Relaxed surfaces of ScBiO4 (P2/c)

Miller indices refer to the conventional cell with roughly a = 4.9 Å, b = 5.8 Å, c = 5.3 Å, beta = 91.3°. A slab's termination, or an adsorbate's site, needn't be the most stable one. Unless it was free, the lattice is the bulk crystal's, which may come from another functional.

A (101) slab (6 Bi, 24 O and 6 Sc atoms), relaxed in r2SCAN+rVV10:
36
Lattice="5.7774 0 0 0 7.2983 0 0 0 27.7575" pbc="T T F"
O 5.278 2.929 8.999
Bi 4.709 0.953 9.204
O 2.388 4.082 9.398
O 2.543 5.494 9.595
O 5.482 6.121 9.609
Sc 4.462 4.412 9.869
O 0.693 1.036 10.572
O 3.445 1.235 10.874
Sc 1.896 2.708 11.083
Bi 1.106 6.32 11.148
O 0.451 4.225 11.446
O 3.49 4.031 11.642
O 5.186 6.455 12.545
O 2.32 6.502 12.82
Sc 3.795 0.715 12.862
O 2.169 2.058 13.019
Bi 4.801 4.439 13.117
O 5.081 2.304 13.376
O 0.696 4.423 14.381
Bi 0.976 2.288 14.641
O 3.608 4.669 14.739
O 3.457 0.225 14.938
Sc 1.982 6.012 14.896
O 0.592 0.272 15.213
O 2.288 2.696 16.115
O 5.327 2.502 16.311
Bi 4.671 0.407 16.61
Sc 3.882 4.019 16.675
O 2.332 5.492 16.884
O 5.084 5.691 17.186
Sc 1.316 2.315 17.889
O 0.295 0.606 18.149
O 3.235 1.233 18.162
O 3.389 2.645 18.36
Bi 1.068 5.774 18.554
O 0.499 3.798 18.759

A (110) slab (6 Bi, 24 O and 6 Sc atoms), relaxed in r2SCAN+rVV10:
36
Lattice="5.3048 0 0 0.1087 7.5721 0 0 0 24.8652" pbc="T T F"
O 0.275 0.262 7.459
O 2.351 3.943 7.548
O 3.008 1.106 8.101
Sc 3.896 3.06 8.139
O 4.942 4.924 8.072
Bi 4.12 6.772 8.236
O 2.298 6.351 9.122
O 0.389 2.578 9.185
Sc 1.405 4.412 9.168
Bi 1.292 0.776 9.304
O 3.103 3.474 9.975
O 5.003 7.258 10.036
O 2.208 0.856 11.138
O 0.421 4.657 11.156
Bi 3.997 3.642 11.811
Sc 4.026 7.468 11.892
O 4.849 1.786 11.96
O 3.075 5.606 11.969
O 2.23 3.21 12.896
O 0.456 7.03 12.905
Sc 1.279 1.348 12.973
Bi 1.308 5.174 13.054
O 2.988 0.388 13.728
O 4.884 4.159 13.71
O 0.302 1.558 14.829
O 2.202 5.342 14.89
Bi 3.904 0.468 15.561
O 3.006 2.465 15.743
Sc 3.9 4.404 15.697
O 4.915 6.238 15.681
Bi 1.184 2.044 16.629
Sc 1.409 5.756 16.727
O 2.188 0.138 16.765
O 0.362 3.892 16.793
O 2.954 4.873 17.317
O 4.921 0.982 17.406

A (11-1) slab (8 Bi, 32 O and 8 Sc atoms), relaxed in r2SCAN+rVV10:
48
Lattice="7.1385 0 0 -3.2772 6.8271 0 0 0 27.7778" pbc="T T F"
O 0.476 2.758 8.019
O -0.509 1.815 8.447
O -1.943 6.426 8.591
Bi 4.995 3.533 8.749
O 1.141 6.198 8.933
O 3.143 4.636 9.135
Sc 3.215 6.713 9.125
Sc 1.234 4.033 9.51
Bi 2.831 0.497 9.607
O -0.76 4.274 10.08
O 4.287 1.941 10.216
O 1.499 2.068 10.331
O 6.663 0.078 11.133
O 1.347 4.596 11.566
O -0.815 6.726 11.55
O 4.419 4.187 12.148
Sc -0.684 4.695 12.075
Bi 0.957 1.377 12.227
Sc 4.479 2.109 12.484
O -0.641 2.623 12.523
Bi 2.886 5.451 12.597
O 2.534 2.256 13.192
O 4.769 0.147 13.26
O -2.814 6.719 13.629
O -0.463 4.997 14.149
O 2.37 4.742 14.518
O 4.604 2.633 14.585
Bi 0.976 6.265 15.181
O 0.641 2.266 15.255
Sc 2.659 2.78 15.294
O 2.719 0.702 15.629
Bi -0.957 3.512 15.55
Sc 0.684 0.194 15.703
O 5.791 0.293 16.211
O 4.676 4.99 16.228
O 0.476 4.811 16.645
O 5.639 2.821 17.447
O 2.851 2.948 17.562
O 0.76 0.615 17.698
Bi 4.308 4.392 18.171
Sc 5.904 0.856 18.267
O 3.996 0.253 18.643
Sc 0.646 5.003 18.653
O 2.72 5.518 18.845
Bi 2.143 1.356 19.029
O -1.334 5.291 19.186
O 0.509 3.074 19.331
O -0.476 2.131 19.759

A (101) slab (10 Bi, 40 O and 10 Sc atoms), relaxed in r2SCAN+rVV10 with the first 24 atoms held:
60
Lattice="5.7774 0 0 0 7.2983 0 0 0 34.8731" pbc="T T F"
O 0.601 4.429 14.434
O 3.476 4.585 14.566
Bi 1.021 2.38 14.768
Sc 1.928 6.029 14.768
O 3.476 0.174 14.971
O 0.601 0.331 15.103
O 5.176 2.461 16.213
O 2.301 2.618 16.344
Bi 4.756 0.412 16.547
Sc 3.85 4.062 16.547
O 2.301 5.505 16.75
O 5.176 5.662 16.881
O 0.601 0.494 17.992
O 3.476 0.65 18.123
Sc 1.928 2.094 18.326
Bi 1.021 5.743 18.326
O 3.476 3.538 18.529
O 0.601 3.694 18.66
O 5.176 5.825 19.771
O 2.301 5.981 19.902
Sc 3.85 0.127 20.105
Bi 4.756 3.776 20.105
O 2.301 1.57 20.308
O 5.176 1.727 20.439
O 5.186 2.919 8.929
Bi 4.639 0.954 9.222
O 2.314 4.043 9.37
O 2.46 5.458 9.538
O 5.419 6.121 9.597
Sc 4.386 4.408 9.793
O 0.664 1.036 10.558
O 3.427 1.238 10.933
Bi 1.065 6.312 11.114
Sc 1.883 2.68 11.155
O 0.44 4.206 11.42
O 3.459 4.025 11.574
O 5.177 6.409 12.553
O 2.299 6.531 12.766
Sc 3.827 0.714 12.915
Bi 4.783 4.366 13.047
O 2.22 2.116 13.133
O 5.164 2.287 13.344
O 0.613 3.868 21.529
O 3.557 4.04 21.74
Bi 0.994 1.79 21.826
Sc 1.95 5.442 21.958
O 3.479 6.923 22.107
O 0.6 7.045 22.32
O 2.319 2.131 23.3
O 5.337 1.95 23.453
Sc 3.894 3.476 23.718
Bi 4.712 7.142 23.759
O 2.35 4.918 23.94
O 5.114 5.119 24.315
Sc 1.391 1.748 25.08
O 0.359 0.035 25.276
O 3.318 0.698 25.335
O 3.464 2.113 25.503
Bi 1.138 5.202 25.652
O 0.591 3.237 25.944
